Relaxed point defects in HgGa2S4 (I-4)

Each is one defect in a periodic cell, named by the atoms that it adds and removes. Nearby atoms may have rearranged, and its site needn't be the most stable one. Unless it was free, the lattice is the bulk crystal's, which may come from another functional.

S in place of one Ga atom (Ga15Hg8S33, charge +1), loosely relaxed in r2SCAN+rVV10:
56
Lattice="-11.0818 0 0 0 -11.0818 0 -5.5409 -5.5409 10.2018" pbc="T T T"
Ga -2.756 -8.386 0.044
Ga -8.313 -8.239 0.014
Ga -8.258 -2.767 0.03
Ga -2.837 -2.778 0.022
Hg -5.534 -0.016 0.007
S -7.044 -7.031 1.433
S -4.039 -4.067 1.447
S -9.549 -4.033 1.423
S -7.04 -1.485 1.449
S -1.534 -1.515 1.405
S -4.019 -9.609 1.452
S -9.742 -9.496 1.46
S -1.288 -7.148 1.489
S -11.049 -8.325 2.595
Ga -5.537 -8.316 2.585
Ga -11.089 -2.77 2.557
Ga -5.538 -2.777 2.599
S -9.596 -6.527 3.627
S -9.835 -12.323 3.682
S -4.27 -12.327 3.717
S -12.629 -10.13 3.665
S -6.834 -9.81 3.712
S -4.257 -6.796 3.704
S -12.365 -4.283 3.682
S -6.828 -4.284 3.725
Hg -13.789 -8.365 5.023
Hg -8.385 -8.251 5.041
Hg -8.331 -13.819 5.074
Ga -11.172 -11.127 5.104
Ga -5.552 -11.067 5.13
Ga -5.542 -5.551 5.128
Ga -11.041 -5.503 5.085
Hg -2.773 -2.767 5.092
S -6.805 -12.364 6.529
S -9.859 -9.812 6.458
S -4.276 -9.795 6.532
S -12.307 -6.829 6.461
S -6.812 -6.831 6.53
S -4.273 -4.268 6.528
S -9.841 -4.219 6.544
S -12.323 -12.429 6.59
Ga -13.847 -11.095 7.63
Ga -8.343 -11.085 7.608
Ga -13.816 -5.543 7.606
Ga -8.327 -5.53 7.63
S -7.016 -15.089 8.78
S -15.166 -12.6 8.788
S -12.576 -9.567 8.781
S -7.107 -9.542 8.774
S -15.062 -7.063 8.789
S -9.606 -7.042 8.786
S -12.615 -15.12 8.862
S -9.525 -12.571 8.897
Hg -16.516 -10.876 10.018
Hg -5.665 -5.725 10.011
Hg -11.107 -11.047 10.193

S in place of one Ga atom (Ga15Hg8S33, charge +2, atomic moments summing to 0.7 μB), loosely relaxed in r2SCAN+rVV10:
56
Lattice="-11.0818 0 0 0 -11.0818 0 -5.5409 -5.5409 10.2018" pbc="T T T"
Ga -8.285 -8.301 0.019
Ga -2.803 -8.345 0.035
Hg -5.569 -5.536 0.075
Ga -2.79 -2.755 0.056
S -9.551 -4.21 1.247
S -9.563 -9.613 1.388
S -7.119 -1.485 1.422
S -1.455 -1.513 1.429
S -3.998 -9.646 1.481
S -7.053 -7.053 1.466
S -1.518 -7.093 1.46
S -4.054 -4.021 1.463
Ga -10.924 -2.82 2.382
Ga -10.998 -8.305 2.533
Ga -5.531 -8.348 2.571
Ga -5.603 -2.769 2.577
S -9.438 -12.407 3.271
S -4.314 -12.319 3.716
S -6.826 -9.858 3.726
S -9.792 -6.765 3.69
S -4.274 -6.783 3.687
S -6.828 -4.325 3.7
S -12.211 -4.246 3.653
S -12.259 -9.795 3.964
Hg -2.917 -3.014 4.769
Hg -8.196 -8.188 4.98
Hg -8.429 -2.822 5.001
Ga -11.064 -5.541 5.137
Ga -5.557 -5.545 5.136
Ga -5.586 -11.112 5.187
S -11.065 -10.935 5.262
Hg -2.955 -8.165 5.286
S -12.283 -12.154 6.368
S -6.915 -12.394 6.508
S -12.323 -6.807 6.543
S -9.817 -4.258 6.536
S -4.267 -4.245 6.511
S -4.338 -9.802 6.588
S -9.969 -9.695 6.565
S -6.78 -6.838 6.576
Ga -8.395 -11.15 7.687
Ga -13.841 -10.971 7.724
Ga -13.823 -5.495 7.679
Ga -8.308 -5.537 7.677
S -15.048 -12.613 8.72
S -12.535 -15.051 8.781
S -7.05 -15.072 8.786
S -9.672 -12.623 8.846
S -7.146 -9.593 8.778
S -12.498 -9.509 8.795
S -9.602 -7.06 8.812
S -15.116 -7.021 8.777
Hg -5.634 -11.193 10.066
Hg -5.589 -5.533 10.138
Hg -11.078 -16.589 10.17
Ga -13.874 -8.331 10.168

Hg in place of one S atom (Ga16Hg9S31, charge +2), relaxed in r2SCAN+rVV10:
56
Lattice="-11.0818 0 0 0 -11.0818 0 -5.5409 -5.5409 10.2018" pbc="T T T"
Ga -2.799 -8.332 0.04
Ga -8.281 -2.795 0.017
Ga -2.798 -2.789 0.018
S -7.067 -7.035 1.443
S -1.467 -7.039 1.372
S -9.55 -4.043 1.431
S -4.05 -4.045 1.435
S -7.051 -1.467 1.398
S -1.544 -1.477 1.434
S -4.02 -9.617 1.457
Hg -9.235 -10.07 1.724
Ga -11.073 -2.756 2.526
Ga -5.527 -8.309 2.559
Ga -5.551 -2.754 2.574
Ga -11.29 -8.2 2.783
S -9.809 -12.263 3.663
S -4.284 -12.31 3.692
S -12.406 -9.87 3.73
S -6.837 -9.794 3.718
S -9.784 -6.826 3.69
S -4.256 -6.779 3.671
S -12.341 -4.264 3.666
S -6.835 -4.284 3.676
Hg -2.789 -2.767 5.047
Ga -5.565 -11.106 5.132
Hg -2.858 -8.29 5.147
Ga -11.079 -5.515 5.09
Ga -5.533 -5.523 5.091
Hg -8.282 -2.762 5.082
Ga -11.091 -11.086 5.171
Hg -8.315 -8.314 5.203
S -12.335 -12.415 6.525
S -6.81 -12.379 6.542
S -4.298 -9.833 6.548
S -12.315 -6.833 6.483
S -6.782 -6.795 6.523
S -9.835 -4.226 6.491
S -4.277 -4.245 6.506
S -9.838 -9.805 6.562
Ga -13.85 -11.128 7.647
Ga -13.817 -5.517 7.58
Ga -8.327 -5.518 7.617
Ga -8.32 -11.103 7.681
S -12.506 -15.147 8.775
S -7.043 -15.075 8.783
S -15.135 -12.66 8.817
S -9.601 -12.615 8.822
S -12.59 -9.587 8.781
S -7.048 -9.569 8.809
S -9.572 -7.067 8.76
S -15.047 -7.039 8.78
Hg -5.756 -5.795 9.904
Ga -13.693 -13.808 10.122
Hg -16.568 -11.031 10.149
Hg -11.073 -11.055 10.183
Hg -10.998 -5.584 10.189

Hg in place of one S atom (Ga16Hg9S31, charge -2), relaxed in r2SCAN+rVV10:
56
Lattice="-11.0818 0 0 0 -11.0818 0 -5.5409 -5.5409 10.2018" pbc="T T T"
Ga -8.369 -2.72 0.018
Ga -2.714 -2.747 0.025
Hg -5.626 -5.508 0.133
S -1.378 -1.414 1.203
S -4.062 -9.62 1.392
S -7.05 -7.17 1.381
S -1.682 -7.066 1.408
S -9.595 -4.069 1.386
S -3.989 -4.036 1.442
S -7 -1.515 1.459
Hg -8.841 -10.163 2.191
Ga -11.255 -8.798 2.281
Ga -11.161 -2.764 2.412
Ga -5.494 -8.299 2.568
Ga -5.491 -2.784 2.602
S -10.07 -6.979 3.503
S -12.435 -4.258 3.619
S -9.903 -12.425 3.747
S -4.246 -6.761 3.712
S -6.79 -4.31 3.71
S -4.257 -12.335 3.77
S -12.626 -10.019 3.783
S -6.638 -9.705 3.961
Ga -11.159 -5.615 4.938
Hg -8.427 -8.079 4.974
Hg -13.798 -13.836 5.149
Ga -11.167 -11.082 5.124
Hg -2.826 -8.345 5.106
Hg -8.284 -2.781 5.089
Ga -5.531 -5.559 5.16
Ga -5.445 -11.099 5.285
S -9.832 -4.385 6.324
S -9.805 -9.799 6.417
S -12.339 -6.875 6.442
S -6.812 -6.865 6.531
S -4.234 -4.297 6.539
S -12.331 -12.353 6.596
S -6.822 -12.38 6.563
S -4.271 -9.764 6.688
Ga -8.413 -5.626 7.615
Ga -8.377 -11.074 7.65
Ga -13.772 -5.6 7.666
Ga -13.777 -10.999 7.762
S -12.359 -15.12 8.563
S -7.311 -15.058 8.641
S -9.735 -12.522 8.768
S -7.059 -9.642 8.822
S -9.63 -7.155 8.776
S -14.929 -12.546 8.892
S -12.51 -9.444 8.851
S -15.127 -6.839 8.972
Hg -16.191 -15.329 9.991
Ga -8.456 -13.808 10.144
Hg -11.108 -5.568 10.13
Ga -13.781 -14.27 10.193
Hg -5.59 -11.298 10.192

Hg in place of one S atom (Ga16Hg9S31, charge +1, atomic moments summing to 0.6 μB), relaxed in r2SCAN+rVV10:
56
Lattice="-11.0818 0 0 0 -11.0818 0 -5.5409 -5.5409 10.2018" pbc="T T T"
Ga -8.276 -2.794 0.026
Ga -2.787 -2.788 0.011
Ga -2.787 -8.304 0.066
S -4.039 -9.615 1.441
S -7.048 -7.055 1.399
S -9.574 -4.037 1.411
S -4.039 -4.038 1.435
S -7.036 -1.466 1.4
S -1.539 -1.469 1.423
S -1.487 -7.081 1.463
Hg -9.285 -9.946 1.676
Ga -11.074 -2.748 2.529
Ga -5.533 -8.298 2.556
Ga -5.543 -2.753 2.573
Ga -11.206 -8.426 2.711
S -4.285 -12.3 3.696
S -9.832 -12.236 3.655
S -6.839 -9.778 3.731
S -9.846 -6.837 3.682
S -4.267 -6.775 3.693
S -6.834 -4.283 3.672
S -12.348 -4.241 3.682
S -12.534 -9.894 3.828
Hg -8.299 -13.811 5.035
Hg -2.787 -13.819 5.064
Ga -5.565 -11.09 5.141
Ga -11.077 -5.527 5.079
Ga -5.54 -5.515 5.103
Ga -11.134 -11.069 5.176
Hg -8.355 -8.257 5.157
Hg -2.883 -8.281 5.179
S -6.817 -12.377 6.53
S -12.308 -6.839 6.481
S -6.776 -6.801 6.528
S -9.8 -4.227 6.46
S -4.264 -4.248 6.511
S -12.332 -12.413 6.556
S -9.825 -9.809 6.55
S -4.323 -9.836 6.593
Ga -13.769 -5.498 7.577
Ga -8.311 -5.507 7.613
Ga -13.863 -11.135 7.676
Ga -8.314 -11.093 7.683
S -12.387 -15.097 8.621
S -7.041 -15.062 8.795
S -15.097 -12.678 8.84
S -9.589 -12.606 8.826
S -12.586 -9.58 8.785
S -7.025 -9.591 8.838
S -9.553 -7.052 8.764
S -15.014 -7.005 8.79
Hg -5.742 -5.781 9.899
Ga -13.652 -13.948 10.102
Hg -11.05 -5.547 10.147
Hg -16.607 -11.15 10.199
Hg -11.079 -11.064 10.199

Hg in place of one S atom (Ga16Hg9S31, charge -1, atomic moments summing to 0.6 μB), relaxed in r2SCAN+rVV10:
56
Lattice="-11.0818 0 0 0 -11.0818 0 -5.5409 -5.5409 10.2018" pbc="T T T"
Ga -2.862 -8.298 0.022
Ga -8.382 -2.723 0.018
Hg -5.657 -5.534 0.091
Ga -2.725 -2.751 0.053
S -1.381 -1.417 1.231
S -7.16 -7.218 1.328
S -4.081 -9.629 1.424
S -1.535 -7.107 1.428
S -9.585 -4.069 1.411
S -4.035 -4.049 1.428
S -7.042 -1.485 1.446
Hg -8.987 -10.168 2.232
Ga -11.173 -2.777 2.435
Ga -11.117 -8.604 2.486
Ga -5.581 -8.331 2.53
Ga -5.527 -2.778 2.585
S -9.924 -6.867 3.611
S -4.321 -6.773 3.634
S -4.279 -12.332 3.747
S -12.527 -9.958 3.749
S -12.419 -4.282 3.652
S -6.825 -4.312 3.689
S -9.899 -12.454 3.77
S -6.735 -9.746 3.901
Hg -2.843 -8.297 5.007
Ga -11.125 -5.568 5.024
Hg -13.815 -13.826 5.115
Ga -11.152 -11.1 5.133
Hg -8.418 -8.152 5.122
Ga -5.554 -5.556 5.126
Hg -8.282 -2.814 5.12
Ga -5.485 -11.101 5.242
S -12.323 -6.916 6.426
S -9.812 -4.351 6.444
S -9.822 -9.833 6.479
S -4.222 -4.321 6.495
S -6.816 -12.392 6.566
S -12.35 -12.344 6.585
S -4.288 -9.722 6.588
S -6.778 -6.853 6.557
Ga -13.779 -5.649 7.617
Ga -8.356 -11.105 7.683
Ga -13.8 -10.949 7.681
Ga -8.362 -5.63 7.671
S -12.399 -15.154 8.559
S -7.223 -15.113 8.775
S -9.683 -12.566 8.832
S -15.008 -12.494 8.764
S -7.066 -9.628 8.827
S -12.534 -9.451 8.842
S -9.623 -7.155 8.788
S -15.147 -6.906 8.903
Hg -16.026 -15.438 9.857
Ga -13.843 -14.118 10.003
Hg -11.096 -5.571 10.132
Hg -5.555 -11.195 10.191

Hg in place of one Ga atom (Ga15Hg9S32, charge -1), loosely relaxed in r2SCAN+rVV10:
56
Lattice="-11.0818 0 0 0 -11.0818 0 -5.5409 -5.5409 10.2018" pbc="T T T"
Ga -2.806 -8.238 0
S -9.352 -9.788 1.36
S -4.04 -9.575 1.4
S -7.039 -7.061 1.393
S -1.717 -6.841 1.36
S -9.589 -4.052 1.376
S -4.029 -4.052 1.418
S -7.052 -1.499 1.414
S -1.491 -1.503 1.374
Hg -11.068 -8.308 2.526
Ga -11.081 -2.774 2.538
Ga -5.541 -2.772 2.549
Ga -5.544 -8.318 2.568
S -9.84 -12.34 3.713
S -4.282 -12.324 3.688
S -12.532 -10.027 3.749
S -6.816 -9.811 3.741
S -4.285 -6.807 3.734
S -12.332 -4.272 3.724
S -6.811 -4.286 3.695
S -9.636 -6.579 3.759
Hg -2.772 -13.829 5.066
Ga -11.161 -11.111 5.139
Ga -5.548 -11.088 5.138
Hg -13.825 -8.357 5.065
Hg -8.358 -8.259 5.08
Ga -11.017 -5.507 5.149
Ga -5.553 -5.542 5.137
Hg -8.335 -2.783 5.068
S -6.821 -12.373 6.522
S -9.845 -9.81 6.484
S -12.319 -6.829 6.488
S -4.262 -4.263 6.51
S -12.349 -12.421 6.585
S -4.295 -9.826 6.553
S -6.786 -6.808 6.565
S -9.81 -4.208 6.591
Ga -8.341 -11.074 7.633
Ga -13.831 -5.564 7.624
Ga -13.866 -11.11 7.672
Ga -8.292 -5.512 7.681
S -12.537 -15.111 8.716
S -9.642 -12.594 8.735
S -7.062 -9.542 8.745
S -7.042 -15.073 8.833
S -15.125 -12.617 8.831
S -12.586 -9.575 8.792
S -15.116 -7.07 8.757
S -9.585 -7.036 8.801
Hg -16.578 -16.577 10.184
Hg -11.106 -16.605 10.18
Ga -13.822 -13.926 10.19
Hg -11.08 -11.088 10.181
Hg -5.605 -11.114 10.167
Ga -13.859 -8.308 10.198
Ga -8.314 -8.318 10.197

Ga in place of one S atom (Ga17Hg8S31, charge +1), relaxed in r2SCAN+rVV10:
56
Lattice="-11.0818 0 0 0 -11.0818 0 -5.5409 -5.5409 10.2018" pbc="T T T"
Ga -8.075 -8.518 0.127
Hg -10.861 -10.29 0.541
S -6.946 -1.521 1.278
S -1.465 -1.412 1.296
S -4.05 -9.606 1.384
S -1.72 -6.979 1.374
S -9.583 -4.038 1.382
S -4.011 -4.031 1.395
S -7.036 -7.038 1.491
Ga -8.152 -10.579 1.904
Ga -11.424 -8.531 2.346
Ga -11.094 -2.692 2.412
Ga -5.469 -8.279 2.554
Ga -5.472 -2.78 2.602
S -10.033 -7.021 3.48
S -9.755 -12.178 3.567
S -12.333 -4.208 3.614
S -4.265 -12.298 3.703
S -4.225 -6.809 3.741
S -6.813 -4.278 3.651
S -12.588 -9.922 3.758
S -6.792 -9.77 3.803
Ga -11.156 -5.624 4.963
Hg -8.369 -2.783 5.028
Ga -11.143 -11.027 5.094
Hg -8.479 -8.112 5.102
Ga -5.544 -5.536 5.094
Hg -2.758 -2.791 5.07
Ga -5.548 -11.188 5.21
Hg -2.861 -8.38 5.231
S -9.811 -4.386 6.352
S -12.315 -12.401 6.504
S -6.886 -12.433 6.53
S -9.847 -9.783 6.476
S -6.781 -6.865 6.476
S -12.4 -6.811 6.497
S -4.309 -4.226 6.492
S -4.329 -9.913 6.657
Ga -8.374 -11.085 7.644
Ga -8.275 -5.555 7.623
Ga -13.88 -5.496 7.645
Ga -13.851 -11.211 7.733
S -12.462 -15.069 8.66
S -9.723 -12.572 8.736
S -9.559 -7.13 8.694
S -7.092 -15.093 8.762
S -7.045 -9.627 8.787
S -12.664 -9.541 8.777
S -15.041 -12.768 8.984
S -15.22 -6.661 9.084
Hg -10.917 -5.492 9.963
Ga -8.406 -13.83 10.104
Ga -13.998 -8.273 10.126
Hg -5.57 -11.199 10.182
Hg -11.109 -11.005 10.192
Ga -8.254 -8.289 10.187

Ga in place of one S atom (Ga17Hg8S31, charge +3), relaxed in r2SCAN+rVV10:
56
Lattice="-11.0818 0 0 0 -11.0818 0 -5.5409 -5.5409 10.2018" pbc="T T T"
Ga -2.811 -8.314 0.036
Ga -2.776 -2.786 0.035
S -7.037 -1.474 1.32
S -7.122 -7.043 1.408
S -1.552 -6.934 1.353
S -9.533 -4.052 1.419
S -4.053 -4.04 1.446
S -4.031 -9.613 1.459
S -1.527 -1.479 1.467
Ga -8.687 -10.687 1.965
Ga -5.572 -8.315 2.509
Ga -11.058 -2.774 2.523
Ga -5.556 -2.771 2.593
Ga -11.492 -8 2.902
S -4.307 -6.808 3.645
S -9.762 -12.31 3.709
S -4.312 -12.295 3.669
S -12.391 -9.861 3.652
S -6.907 -9.801 3.699
S -9.817 -6.78 3.675
S -6.858 -4.3 3.654
S -12.322 -4.248 3.699
Hg -2.804 -2.752 5.03
Ga -5.595 -11.126 5.124
Ga -11.081 -11.035 5.139
Hg -2.874 -8.297 5.116
Ga -11.063 -5.479 5.14
Ga -5.549 -5.533 5.076
Hg -8.381 -8.249 5.217
Hg -8.231 -2.828 5.161
S -12.341 -12.374 6.47
S -4.343 -9.798 6.508
S -12.324 -6.851 6.466
S -6.773 -6.816 6.513
S -4.293 -4.243 6.474
S -6.81 -12.375 6.565
S -9.845 -9.787 6.56
S -9.807 -4.23 6.558
Ga -13.851 -5.542 7.534
Ga -13.872 -11.092 7.571
Ga -8.334 -11.093 7.688
Ga -8.275 -5.528 7.653
S -12.486 -15.181 8.698
S -15.14 -12.651 8.747
S -12.605 -9.583 8.746
S -7.01 -15.071 8.832
S -9.627 -12.612 8.81
S -7.048 -9.565 8.807
S -9.547 -7.085 8.758
S -15.095 -7.029 8.757
Ga -13.553 -13.693 9.92
Hg -5.692 -5.738 10.017
Hg -16.545 -11.029 10.125
Hg -10.93 -5.542 10.127
Hg -11.064 -11.015 10.164
Ga -13.874 -8.349 10.153

Ga in place of one S atom (Ga17Hg8S31, charge +5), loosely relaxed in r2SCAN+rVV10:
56
Lattice="-11.0818 0 0 0 -11.0818 0 -5.5409 -5.5409 10.2018" pbc="T T T"
Ga -2.817 -8.273 0.027
Ga -2.81 -2.788 0.026
S -1.604 -6.857 1.339
S -6.931 -1.51 1.27
S -7.18 -7.044 1.374
S -9.538 -4.07 1.423
S -4.022 -4.098 1.437
S -4.017 -9.611 1.462
S -1.566 -1.468 1.456
Ga -5.578 -8.285 2.395
Ga -11.134 -2.838 2.42
Ga -5.445 -2.838 2.64
Ga -8.004 -11.48 2.852
Ga -11.539 -7.911 2.891
S -12.382 -9.824 3.59
S -4.367 -6.817 3.619
S -9.839 -6.702 3.635
S -6.869 -4.305 3.612
S -4.293 -12.27 3.674
S -12.377 -4.22 3.697
S -9.82 -12.354 3.756
S -6.931 -9.765 3.791
Hg -2.808 -13.816 5.082
Hg -2.859 -8.252 5.051
Ga -5.586 -5.543 5.064
Ga -11.1 -5.43 5.127
Ga -5.513 -11.132 5.197
Ga -11.132 -10.907 5.161
Hg -8.583 -8.069 5.321
Hg -8.132 -2.948 5.264
S -12.343 -6.825 6.45
S -12.362 -12.293 6.454
S -4.355 -9.695 6.493
S -6.805 -6.808 6.522
S -4.337 -4.241 6.456
S -6.821 -12.353 6.565
S -9.858 -9.756 6.59
S -9.844 -4.199 6.56
Ga -13.877 -10.975 7.543
Ga -13.899 -5.541 7.507
Ga -8.343 -11.075 7.71
Ga -8.316 -5.507 7.655
S -15.152 -12.567 8.648
S -12.539 -15.159 8.655
S -7.042 -15.036 8.802
S -9.655 -12.601 8.795
S -12.595 -9.505 8.751
S -7.057 -9.525 8.783
S -9.594 -7.079 8.755
S -15.123 -7.005 8.773
Ga -13.484 -13.516 9.74
Hg -5.85 -5.814 9.885
Hg -10.854 -16.426 9.973
Hg -11.085 -10.985 10.128
Hg -5.499 -11.03 10.085
Ga -13.954 -8.364 10.133

Ga in place of one S atom (Ga17Hg8S31, charge -1), loosely relaxed in r2SCAN+rVV10:
56
Lattice="-11.0818 0 0 0 -11.0818 0 -5.5409 -5.5409 10.2018" pbc="T T T"
Ga -2.701 -8.368 0.036
Hg -11.061 -5.671 0.021
Hg -10.893 -11.124 0.1
Ga -8.065 -8.432 0.085
S -7.069 -1.481 1.309
S -4.029 -9.615 1.422
S -6.909 -6.952 1.405
S -4.063 -4.064 1.407
S -9.589 -4.004 1.363
S -1.601 -1.522 1.385
Ga -9.536 -9.671 1.471
S -1.463 -7.126 1.482
Ga -5.585 -2.762 2.489
Ga -11.119 -2.725 2.474
Ga -5.48 -8.266 2.552
Ga -11.074 -8.425 2.774
S -4.317 -12.314 3.632
S -9.857 -12.245 3.637
S -6.835 -9.763 3.676
S -4.232 -6.768 3.744
S -6.838 -4.261 3.675
S -12.34 -4.239 3.69
S -9.848 -6.709 3.752
S -12.515 -9.83 3.879
Hg -8.382 -2.733 5.013
Hg -2.821 -2.747 5.012
Ga -5.591 -11.104 5.081
Hg -8.364 -8.242 5.082
Ga -5.549 -5.499 5.11
Ga -11.144 -11.088 5.158
Ga -11.083 -5.459 5.152
Hg -2.872 -8.276 5.26
S -12.343 -12.44 6.532
S -6.801 -12.418 6.482
S -9.78 -9.852 6.514
S -12.317 -6.783 6.517
S -6.792 -6.809 6.5
S -9.793 -4.206 6.538
S -4.271 -4.233 6.506
S -4.333 -9.908 6.561
Ga -13.868 -11.178 7.68
Ga -8.269 -11.129 7.655
Ga -13.848 -5.535 7.657
Ga -8.295 -5.531 7.654
S -12.451 -15.097 8.647
S -15.13 -7.163 8.592
S -12.583 -9.601 8.733
S -9.574 -7.099 8.742
S -7.015 -15.168 8.808
S -9.525 -12.633 8.813
S -7.011 -9.631 8.826
S -15.035 -12.694 8.896
Hg -11.032 -11.061 10.086
Ga -13.886 -8.308 10.097
Hg -11.044 -5.531 10.098
Ga -8.322 -8.359 10.193

Ga in place of one S atom (Ga17Hg8S31, charge -3), relaxed in r2SCAN+rVV10:
56
Lattice="-11.0818 0 0 0 -11.0818 0 -5.5409 -5.5409 10.2018" pbc="T T T"
Ga -2.776 -2.794 0.041
Hg -10.821 -10.641 0.172
Ga -8.491 -8.568 0.224
S -9.604 -4.032 1.343
S -4.055 -9.582 1.366
S -1.527 -7.087 1.429
S -6.996 -7.013 1.408
S -4.023 -4.101 1.435
S -7.03 -1.494 1.376
S -1.54 -1.512 1.37
Ga -8.999 -10.249 1.952
Ga -10.81 -8.57 2.277
Ga -5.506 -8.247 2.523
Ga -11.153 -2.79 2.472
Ga -5.533 -2.786 2.525
S -9.859 -6.658 3.638
S -4.286 -12.322 3.682
S -12.419 -9.855 3.692
S -4.241 -6.771 3.735
S -12.399 -4.283 3.697
S -6.819 -4.269 3.708
S -9.875 -12.442 3.76
S -6.733 -9.744 3.785
Hg -8.434 -8.174 4.949
Hg -2.774 -13.82 5.083
Ga -11.155 -11.063 5.084
Hg -13.823 -8.354 5.061
Ga -11.087 -5.522 5.1
Ga -5.555 -5.545 5.128
Ga -5.496 -11.068 5.158
Hg -8.341 -2.829 5.161
S -9.79 -9.814 6.437
S -12.342 -12.353 6.535
S -6.789 -12.365 6.514
S -12.329 -6.832 6.478
S -6.833 -6.838 6.503
S -4.274 -4.269 6.5
S -4.269 -9.789 6.559
S -9.869 -4.28 6.575
Ga -8.309 -11.067 7.627
Ga -13.832 -5.571 7.647
Ga -13.839 -11.063 7.704
Ga -8.334 -5.569 7.675
S -12.594 -15.051 8.655
S -7.105 -15.097 8.721
S -15.136 -7.089 8.686
S -15.048 -12.584 8.818
S -9.592 -12.566 8.758
S -7.053 -9.582 8.804
S -12.534 -9.532 8.795
S -9.611 -7.088 8.816
Hg -11.158 -16.521 10.047
Ga -13.898 -8.27 10.141
Ga -8.298 -13.835 10.176
Hg -5.579 -11.235 10.16
Hg -11.11 -11.108 10.194

Ga in place of one S atom (Ga17Hg8S31, charge +2, atomic moments summing to 0.7 μB), loosely relaxed in r2SCAN+rVV10:
56
Lattice="-11.0818 0 0 0 -11.0818 0 -5.5409 -5.5409 10.2018" pbc="T T T"
Ga -2.686 -2.722 0.065
Hg -10.442 -10.233 0.566
S -6.971 -1.553 1.286
S -1.357 -1.401 1.322
S -4.067 -9.605 1.399
S -7.168 -7.053 1.352
S -1.624 -6.978 1.39
S -9.551 -4.07 1.406
S -4.012 -4.045 1.419
Ga -8.46 -11.064 2.301
Ga -11.25 -8.387 2.403
Ga -5.611 -8.326 2.432
Ga -11.114 -2.783 2.456
Ga -5.502 -2.818 2.616
S -12.421 -9.904 3.649
S -9.902 -6.911 3.559
S -4.36 -6.835 3.603
S -6.863 -4.321 3.64
S -4.287 -12.304 3.668
S -6.924 -9.808 3.721
S -12.338 -4.27 3.681
S -9.777 -12.424 3.809
Hg -2.804 -8.297 4.966
Hg -2.776 -2.779 5.042
Ga -5.574 -11.144 5.128
Ga -11.126 -11.028 5.134
Ga -11.108 -5.606 5.062
Ga -5.578 -5.58 5.062
Hg -8.469 -8.132 5.211
Hg -8.192 -2.944 5.281
S -4.362 -9.736 6.447
S -4.324 -4.263 6.43
S -12.39 -12.338 6.493
S -9.859 -9.786 6.532
S -12.407 -6.867 6.478
S -6.749 -6.884 6.518
S -9.792 -4.399 6.525
S -6.828 -12.365 6.561
Ga -13.929 -11.025 7.552
Ga -13.944 -5.577 7.575
Ga -8.362 -11.078 7.687
Ga -8.2 -5.586 7.74
S -12.563 -15.154 8.673
S -15.211 -12.578 8.694
S -12.695 -9.51 8.743
S -9.679 -12.602 8.769
S -7.057 -9.567 8.784
S -9.545 -7.122 8.78
S -6.978 -15.157 8.932
S -15.272 -6.718 9.035
Ga -13.679 -13.672 9.878
Hg -10.943 -5.483 10.014
Hg -11.096 -10.955 10.122
Ga -14.025 -8.281 10.116
Ga -8.351 -13.843 10.158
Hg -5.588 -11.065 10.195

Ga in place of one S atom (Ga17Hg8S31, charge +4, atomic moments summing to 0.6 μB), relaxed in r2SCAN+rVV10:
56
Lattice="-11.0818 0 0 0 -11.0818 0 -5.5409 -5.5409 10.2018" pbc="T T T"
Ga -2.82 -8.286 0.029
Ga -2.8 -2.792 0.037
S -1.579 -6.889 1.339
S -6.967 -1.501 1.294
S -7.149 -7.031 1.389
S -9.538 -4.049 1.424
S -4.027 -9.595 1.467
S -4.05 -4.061 1.452
S -1.555 -1.472 1.464
Ga -8.376 -11.03 2.371
Ga -5.576 -8.284 2.47
Ga -11.096 -2.793 2.482
Ga -5.516 -2.798 2.639
Ga -11.527 -7.95 2.896
S -12.386 -9.845 3.616
S -4.328 -6.792 3.635
S -6.874 -4.309 3.642
S -4.296 -12.279 3.672
S -9.838 -6.731 3.651
S -12.358 -4.229 3.696
S -9.78 -12.357 3.765
S -6.908 -9.764 3.758
Hg -2.812 -13.825 5.064
Ga -11.106 -10.978 5.145
Hg -2.865 -8.272 5.08
Ga -5.567 -5.532 5.076
Ga -11.094 -5.447 5.134
Ga -5.564 -11.138 5.151
Hg -8.17 -2.884 5.224
Hg -8.492 -8.151 5.259
S -12.361 -12.325 6.464
S -4.36 -9.741 6.485
S -12.34 -6.832 6.462
S -6.797 -6.806 6.517
S -4.32 -4.237 6.477
S -6.809 -12.362 6.578
S -9.852 -9.774 6.569
S -9.838 -4.206 6.555
Ga -13.882 -11.013 7.546
Ga -13.878 -5.535 7.53
Ga -8.314 -5.514 7.645
Ga -8.339 -11.081 7.699
S -12.514 -15.175 8.699
S -15.149 -12.591 8.686
S -12.603 -9.535 8.743
S -7.039 -15.052 8.81
S -9.65 -12.603 8.798
S -7.055 -9.538 8.794
S -9.574 -7.086 8.757
S -15.107 -7.017 8.77
Ga -13.483 -13.545 9.788
Hg -5.811 -5.809 9.913
Hg -10.878 -16.527 10.065
Hg -16.561 -11.009 10.107
Hg -11.068 -10.982 10.136
Ga -13.905 -8.348 10.152
